Relaxed structures: AlSb/ZnTe on AlSb(110)

Each layer is strained to the substrate's lattice, and an alloy is one quasirandom cell.

A superlattice of the two layers (Al8Sb8Te8Zn8), relaxed in r2SCAN:
32
Lattice="4.3593 0 0 0 6.165 0 0 0 34.4968" pbc="T T T"
Al 0 0.009 1.143
Sb 2.18 4.655 1.082
Sb 0 1.616 3.269
Al 2.18 3.16 3.279
Al 0 0.067 5.446
Sb 2.18 4.691 5.461
Sb 0 1.609 7.623
Al 2.18 3.149 7.636
Al 0 0.066 9.799
Sb 2.18 4.692 9.812
Sb 0 1.609 11.974
Al 2.18 3.15 11.99
Al 0 0.078 14.156
Sb 2.18 4.699 14.166
Al 2.18 3.093 16.292
Sb 0 1.574 16.353
Zn 0 0.003 18.423
Te 2.18 4.599 18.505
Te 0 1.472 20.636
Zn 2.18 2.987 20.624
Te 2.18 4.56 22.757
Zn 0 6.084 22.773
Te 0 1.481 24.908
Zn 2.18 3.004 24.9
Te 2.18 4.566 27.034
Zn 0 6.088 27.045
Te 0 1.483 29.18
Zn 2.18 3.005 29.168
Te 2.18 4.557 31.3
Zn 0 6.071 31.303
Te 0 1.515 33.425
Zn 2.18 3.083 33.509
